Relaxed structures: Fd-3m MgSc2S4(110) on Fd-3m C(110)

1 cell of MgSc2S4(110) on 9 of C(110), with [1-10] along [1-1-4]; the film is strained by +0.4% and +0.4% in the plane and −0.3% along its normal. The learned potential PET-MAD placed the film on the substrate, for up to three pairs of terminations. DFT then relaxed up to 6 Å on each side of the interface, with the rest of the substrate held and the rest of the film rigid, and the same atoms of each slab alone.

The strained slab of Fd-3m MgSc2S4(110) alone (10 Mg, 40 S and 20 Sc atoms), relaxed in r2SCAN+rVV10:
70
Lattice="2.5165 7.1176 0 -10.0658 3.5588 0 0 0 32" pbc="T T F"
S -2.813 5.706 6.574
S -7.213 7.865 6.626
Sc -4.875 7.03 6.953
Mg -0.902 5.965 8.092
S 1.078 7.281 8.146
S -0.417 3.563 8.362
S -4.375 8.877 8.408
Sc -6.837 9.641 8.436
Mg -3.454 4.393 8.511
Sc -8.095 6.494 8.532
S -5.7 5.432 8.607
Sc -1.089 1.811 10.029
S -8.72 4.489 9.983
S -2.401 6.254 10.229
S -3.512 2.702 10.258
Sc -4.819 7.222 10.305
S -7.293 8.053 10.279
S -0.542 3.499 12.042
Mg -7.341 4.103 11.992
S 0.782 7.347 12.037
Sc -1.649 8.079 12.047
Sc -2.892 4.488 12.076
S -5.306 5.473 12.117
S -4.115 8.862 12.1
Mg 1.336 5.002 12.192
S -3.451 2.716 13.824
S -2.358 6.339 13.827
Sc -1.02 1.855 13.928
Sc -4.793 7.195 13.933
S -8.651 4.56 14.034
S -7.224 8.053 14.036
Mg -4.798 3.199 15.807
S -0.339 3.493 15.805
S -5.476 5.556 15.805
Mg -1.009 5.849 15.806
Sc -7.941 6.308 15.806
S 0.986 7.266 15.805
S -4.277 8.902 15.806
Sc -6.677 9.867 15.806
S -8.649 4.56 17.577
S -7.225 8.054 17.574
Sc -1.018 1.857 17.683
Sc -4.795 7.193 17.678
S -3.45 2.715 17.786
S -2.36 6.34 17.783
S -0.503 3.564 19.555
Mg -7.301 4.07 19.555
Sc -2.903 4.529 19.556
Mg 1.493 4.978 19.557
S -5.306 5.487 19.555
S 0.815 7.335 19.554
Sc -1.65 8.087 19.555
S -4.114 8.831 19.554
S -3.408 2.706 21.304
S -2.342 6.328 21.339
Sc -4.714 7.162 21.363
S -7.162 8.034 21.43
Sc -0.982 1.845 21.55
S -8.609 4.54 21.654
Mg -4.943 3.244 22.97
Sc -8.024 6.532 23.199
S -4.335 8.992 23.245
Sc -6.889 9.744 23.198
S -0.316 3.535 23.303
S -5.567 5.509 23.254
S 0.991 7.227 23.3
Mg -1.058 5.874 23.55
Sc -4.681 7.159 24.858
S -7.092 8.009 25.037
S -2.545 6.408 25.362
